Relaxed structures: Cu2Hg2Sc2TeS5

In Cu2Hg2Sc2TeS5, every Cu atom was replaced by Ag or Au. Each began in the structure of Cu2Hg2Sc2TeS5, and the atoms and the lattice relaxed within its symmetry.

Cu2Hg2Sc2TeS5 (P1), relaxed in HSE06:
12
Lattice="-2.4592 -4.1466 5.2167 2.4608 -4.1459 -5.2154 6.698 2.0718 -0.0164" pbc="T T T"
Sc 6.164 -4.141 -3.347
S 3.731 -4.162 -3.092
Hg 2.926 -6.232 -1.762
Hg 3.027 -2.063 -1.775
S 7.185 -4.164 -1.127
Te 7.103 -0.001 -1.101
Cu -0.049 -4.348 0.117
Cu -0.05 -8.11 0.163
S 4.305 -6.254 0.533
S 4.35 -2.021 0.575
Sc 3.58 -4.133 1.578
S 1.204 -4.134 2.087

Cu2Hg2Sc2TeS5 (P1), relaxed in r2SCAN+SOC:
12
Lattice="-2.4695 -4.1182 5.213 2.4697 -4.1158 -5.211 6.665 2.0584 -0.0446" pbc="T T T"
Sc 6.149 -4.105 -3.35
S 3.708 -4.141 -3.124
Hg 2.882 -6.191 -1.762
Hg 3.028 -2.05 -1.787
S 7.126 -4.139 -1.098
Te 7.073 0 -1.132
Cu -0.047 -4.314 0.128
Cu -0.065 -8.06 0.177
S 4.315 -6.219 0.504
S 4.367 -1.988 0.547
Sc 3.56 -4.098 1.53
S 1.182 -4.099 2.058

Cu2Hg2Sc2TeS5 (P1), relaxed in HISS:
12
Lattice="-2.4514 -4.1389 5.1906 2.4521 -4.1373 -5.189 6.6837 2.0685 -0.0126" pbc="T T T"
Sc 6.146 -4.131 -3.33
S 3.718 -4.153 -3.056
Hg 2.919 -6.221 -1.754
Hg 3.023 -2.058 -1.763
S 7.18 -4.153 -1.124
Te 7.097 -0.001 -1.095
Cu -0.045 -4.337 0.114
Cu -0.043 -8.096 0.16
S 4.286 -6.239 0.525
S 4.332 -2.019 0.566
Sc 3.564 -4.124 1.572
S 1.194 -4.128 2.093

Ag2Hg2Sc2TeS5 (P1), relaxed in PBEsol:
12
Lattice="-2.4791 -4.1944 5.297 2.4917 -4.1956 -5.2919 6.7957 2.0873 -0.0029" pbc="T T T"
Sc 6.256 -4.175 -3.428
S 3.856 -4.176 -3.003
Hg 3.057 -2.089 -1.74
S 7.418 -4.251 -1.321
Te 7.203 -0.012 -1.186
Ag 6.726 -2.381 0.14
Ag -0.067 -8.167 0.238
S 4.241 -6.322 0.54
S 4.281 -2.044 0.604
Sc 3.627 -4.188 1.6
S 1.295 -4.213 2.238
Hg 0.588 -2.101 3.459

Ag2Hg2Sc2TeS5 (P1), relaxed in r2SCAN:
12
Lattice="-2.5316 -4.2108 5.3756 2.5393 -4.2146 -5.3749 6.9153 2.1003 -0.0106" pbc="T T T"
Sc 6.377 -4.195 -3.516
S 3.971 -4.176 -3.041
Hg 3.053 -2.107 -1.779
S 7.578 -4.249 -1.42
Te 7.331 -0.009 -1.183
Ag 6.818 -2.429 0.15
Ag -0.061 -8.148 0.247
S 4.304 -6.328 0.541
S 4.324 -2.081 0.612
Sc 3.679 -4.215 1.666
S 1.328 -4.244 2.279
Hg 0.599 -2.098 3.471

Ag2Hg2Sc2TeS5 (P1), relaxed in HISS:
12
Lattice="-2.5245 -4.2144 5.3639 2.5281 -4.2166 -5.3639 6.9105 2.105 -0.0014" pbc="T T T"
Sc 6.345 -4.205 -3.497
S 3.946 -4.2 -3.003
Hg 3.115 -2.108 -1.776
S 7.555 -4.235 -1.414
Te 7.382 -0.004 -1.23
Ag -0.051 -8.21 0.212
Ag 6.839 -2.358 0.151
S 4.262 -6.336 0.552
S 4.302 -2.086 0.613
Sc 3.648 -4.216 1.66
S 1.317 -4.227 2.319
Hg 0.575 -2.099 3.503

Au2Hg2Sc2TeS5 (P1), relaxed in PBEsol:
12
Lattice="-2.4229 -3.9942 5.3083 2.3977 -4.2235 -5.4919 6.6293 2.073 0.0516" pbc="T T T"
Au 8.41 -2.069 -4.323
Sc 6.077 -4.154 -3.581
S 3.671 -4.015 -2.988
Hg 3.167 -1.861 -1.499
S 7.165 -4.46 -1.433
Au 6.877 -2.171 -1.267
Te 0.431 -1.694 -0.995
S 3.785 -6.129 0.26
S 4.307 -2.004 0.755
Sc 3.696 -4.152 1.793
S 1.276 -4.187 1.969
Hg 0.588 -2.163 3.165

Au2Hg2Sc2TeS5 (P1), relaxed in r2SCAN:
12
Lattice="-2.5371 -4.0336 5.4724 2.4962 -4.2775 -5.6775 6.7668 2.1105 -0.0138" pbc="T T T"
Au 8.648 -1.999 -4.43
Sc 6.22 -4.199 -3.775
S 3.819 -4.032 -3.083
S 0.669 -6.64 -1.683
Hg 3.054 -1.825 -1.558
Au 7.088 -2.252 -1.436
Te 7.11 0.294 -1.039
S 3.928 -6.172 0.252
S 4.256 -2.019 0.713
Sc 3.708 -4.177 1.786
S 1.288 -4.255 2.09
Hg 0.665 -2.139 3.183

Au2Hg2Sc2TeS5 (P1), relaxed in r2SCAN+SOC:
12
Lattice="-2.5244 -4.0327 5.4729 2.4809 -4.2578 -5.6655 6.7436 2.1074 -0.0108" pbc="T T T"
Au 8.596 -2.003 -4.428
Sc 6.187 -4.179 -3.764
S 3.78 -4.02 -3.078
S 0.652 -6.605 -1.667
Hg 3.077 -1.82 -1.535
Au 7.055 -2.225 -1.432
Te 7.106 0.316 -1.03
S 3.896 -6.162 0.248
S 4.26 -2.02 0.724
Sc 3.707 -4.179 1.802
S 1.283 -4.252 2.108
Hg 0.657 -2.141 3.183

Au2Hg2Sc2TeS5 (P1), relaxed in HISS:
12
Lattice="-2.54 -4.0907 5.4819 2.5053 -4.2347 -5.6095 6.8149 2.1092 -0.0179" pbc="T T T"
Au 8.746 -2.038 -4.443
Sc 6.23 -4.201 -3.706
S 3.826 -4.068 -3.032
S 7.448 -4.492 -1.629
Hg 3.131 -1.867 -1.611
Au 7.134 -2.223 -1.332
Te 7.249 0.325 -1.096
S 3.978 -6.216 0.371
S 4.267 -2.029 0.687
Sc 3.718 -4.159 1.796
S 1.334 -4.216 2.204
Hg 0.591 -2.156 3.312
